Relaxed structures from a DFT study of a free-standing (-101) film of 8 cation layers cut from monoclinic (P21/c) ZrO2; with 3 × (O added as a peroxide) on each face per 35 Å² cell

They can include metastable forms, forms that only their symmetry keeps from distorting, and reference structures, such as a clean host or a free molecule. Many lattices were held, and may come from another functional. Learned potentials proposed many of the starting structures, and made any amorphous part.

A film (38 O and 16 Zr atoms), relaxed in r2SCAN+rVV10:
54
Lattice="5.2336 0 0 0 6.7597 0 0 0 31.9" pbc="T T F"
O 2.506 3.884 6.979
O 3.533 1.001 7.884
O 1.787 4.781 7.898
Zr 2.178 2.728 8.569
O 1.174 0.881 8.921
O 4.381 4.847 9.031
Zr 2.689 6.211 9.229
O 3.719 1.455 9.283
O 3.35 4.153 9.839
O 0.908 3.088 10.136
Zr 0.221 1.127 10.737
O 1.29 5.918 10.845
O 3.918 6.377 11.098
Zr 5.026 4.423 11.192
O 4.271 2.484 11.785
O 1.695 1.331 12.121
Zr 2.411 6.142 12.708
O 1.323 4.167 12.819
O 3.882 4.638 13.079
Zr 2.827 2.664 13.221
O 3.508 0.709 13.841
O 0.876 6.345 14.072
Zr 0.209 4.397 14.685
O 1.263 2.415 14.838
O 3.955 2.888 15.065
Zr 5.014 0.903 15.221
O 4.351 5.706 15.848
O 1.734 4.599 16.052
Zr 2.398 2.642 16.678
O 1.338 0.656 16.833
O 3.88 1.13 17.061
Zr 2.827 5.907 17.215
O 3.495 3.959 17.826
O 0.893 2.835 18.058
Zr 0.211 0.879 18.677
O 1.267 5.665 18.82
O 3.941 6.137 19.08
Zr 5.029 4.161 19.19
O 4.314 2.214 19.777
O 1.655 1.06 20.114
Zr 2.411 5.882 20.708
O 1.303 3.926 20.801
O 3.908 4.386 21.054
Zr 2.84 2.418 21.161
O 3.528 0.457 21.761
O 0.733 6.15 22.058
O 1.105 2.088 22.615
Zr 0.074 4.092 22.669
O 1.766 5.458 22.867
O 3.794 2.663 22.976
Zr 4.798 0.815 23.33
O 0.918 2.541 24.014
O 4.406 5.52 24
O 5.121 6.418 24.921

A film (38 O and 16 Zr atoms), relaxed in r2SCAN+rVV10:
54
Lattice="5.2336 0 0 0 6.7597 0 0 0 31.5" pbc="T T F"
O 2.519 3.869 7.016
O 3.538 0.985 7.919
O 1.793 4.765 7.931
Zr 2.183 2.711 8.602
O 1.179 0.864 8.957
O 4.388 4.834 9.066
O 3.723 1.439 9.318
Zr 2.693 6.195 9.264
O 3.356 4.137 9.872
O 0.914 3.071 10.171
Zr 0.226 1.11 10.774
O 1.296 5.902 10.882
O 3.923 6.361 11.134
Zr 5.03 4.406 11.226
O 4.274 2.468 11.821
O 1.697 1.315 12.16
Zr 2.415 6.127 12.747
O 1.326 4.151 12.856
O 3.886 4.622 13.115
Zr 2.83 2.649 13.26
O 3.514 0.694 13.875
O 0.882 6.329 14.112
Zr 0.209 4.38 14.718
O 1.264 2.398 14.876
O 3.955 2.872 15.105
Zr 5.016 0.888 15.259
O 4.347 5.69 15.877
O 1.729 4.581 16.088
Zr 2.393 2.626 16.721
O 1.332 0.643 16.876
O 3.875 1.111 17.096
Zr 2.825 5.889 17.24
O 3.49 3.948 17.858
O 0.889 2.82 18.107
Zr 0.198 0.874 18.718
O 1.254 5.645 18.851
O 3.93 6.114 19.116
Zr 5.013 4.135 19.253
O 4.271 2.204 19.793
O 1.643 1.048 20.157
Zr 2.39 5.859 20.689
O 1.27 3.903 20.856
O 3.879 4.359 21.109
Zr 2.817 2.43 21.214
O 3.58 0.477 21.727
O 0.633 6.095 22.039
O 1.048 2.005 22.628
Zr 0.027 4.121 22.823
O 1.792 5.522 22.754
O 3.769 2.605 23.054
Zr 4.733 0.713 23.314
O 3.906 5.546 23.787
O 0.879 2.418 24.04
O 5.205 5.608 24.484
